Relaxed structures from a DFT study of BCl3 adsorbed on bare monoclinic HfO2(-111)

They can include metastable forms and reference structures, such as a clean host or a free molecule. Learned potentials proposed many of the starting structures, and made any amorphous part.

A slab (BCl3Hf36O72), relaxed in r2SCAN+rVV10 with the first 36 atoms held:
112
Lattice="11.8704 0 0 -4.9449 11.0328 0 0 0 30" pbc="T T F"
O 7.925 3.174 5
O 2.319 6.852 5
O -3.286 10.529 5
O 10.59 0.415 5.448
O 4.985 4.093 5.448
O -0.62 7.771 5.448
O 4.385 0.5 5.553
O -1.22 4.177 5.553
O 5.045 7.855 5.553
O 8.164 0.628 5.949
Hf 9.442 2.306 5.904
O 2.559 4.306 5.949
Hf 3.837 5.984 5.904
O -3.046 7.983 5.949
Hf -1.768 9.662 5.904
O 1.771 1.988 6.135
O 8.036 5.665 6.135
O 2.431 9.343 6.135
Hf 3.791 2.556 6.16
Hf -1.815 6.234 6.16
Hf 4.451 9.911 6.16
Hf 6.25 0.095 6.445
Hf 0.579 0.316 6.425
Hf 0.645 3.773 6.445
Hf 6.844 3.994 6.425
Hf 6.91 7.45 6.445
Hf 1.239 7.671 6.425
O 5.826 2.099 6.943
O 0.221 5.776 6.943
O 6.486 9.454 6.943
O -0.571 2.208 7.154
O 5.695 5.886 7.154
O 0.089 9.564 7.154
O 8.513 3.061 7.492
O 2.908 6.738 7.492
O -2.697 10.416 7.492
O 3.734 2.891 8.127
O -1.872 6.574 8.132
O 4.403 10.267 8.13
O 6.641 0.184 8.499
O 1.034 3.852 8.498
O 7.301 7.542 8.499
O 0.229 0.27 8.735
O 6.488 3.943 8.724
O 0.888 7.626 8.74
Hf 5.484 2.018 9.028
Hf -0.118 5.708 9.022
Hf 6.153 9.383 9.052
O 4.212 0.428 9.193
O -1.388 4.103 9.19
O 4.872 7.788 9.168
Hf -0.296 2.242 9.28
Hf 5.981 5.929 9.267
Hf 0.378 9.612 9.302
Hf 8.53 3.551 9.478
Hf 2.935 7.231 9.502
Hf -2.672 10.854 9.485
O 9.652 1.678 9.604
O 4.041 5.355 9.576
O -1.557 9.02 9.572
Hf 2.777 3.78 9.723
Hf 8.382 0.068 9.752
Hf -2.851 7.447 9.764
O 8.017 5.523 10.031
O 1.773 1.823 10.052
O 2.422 9.203 10.052
O 7.223 1.929 10.272
O 1.617 5.604 10.271
O -3.973 9.281 10.288
O 4.517 2.893 10.627
O -1.1 6.53 10.635
O 5.139 10.194 10.646
O -0.21 2.761 11.316
O 6.004 6.447 11.269
O 0.424 10.123 11.308
O 8.851 3.602 11.579
O 3.238 7.247 11.609
O -2.348 10.953 11.613
O 2.417 3.676 11.804
O -3.212 7.363 11.847
O 8.055 0.023 11.861
Hf 1.521 1.693 12.188
O 0.178 0.173 12.332
Hf 7.575 2.018 12.313
Hf 7.659 5.512 12.338
Hf 2.019 5.668 12.327
Hf 2.064 9.148 12.356
Hf -3.55 9.384 12.432
Hf 4.478 3.264 12.591
O 6.494 3.818 12.563
Hf -1.096 6.867 12.588
O 0.915 7.429 12.629
Hf 5.143 10.598 12.639
Hf -1.312 3.504 12.776
O 5.704 1.496 12.893
O 0.136 5.054 12.905
Hf 5.074 7.198 12.861
O -1.519 8.825 12.933
O 6.38 8.873 12.857
Hf -0.546 10.812 12.962
O 9.451 1.725 13.192
O 3.878 5.282 13.207
O 3.277 1.767 13.259
O -2.337 5.33 13.3
O 3.936 9.037 13.318
O 6.58 6.297 13.767
O 1.01 9.951 13.802
O 0.23 2.375 13.934
Cl -2.838 10.515 14.667
B 0.108 1.734 15.096
Cl 10.874 0.302 15.328
Cl 0.854 2.317 16.572
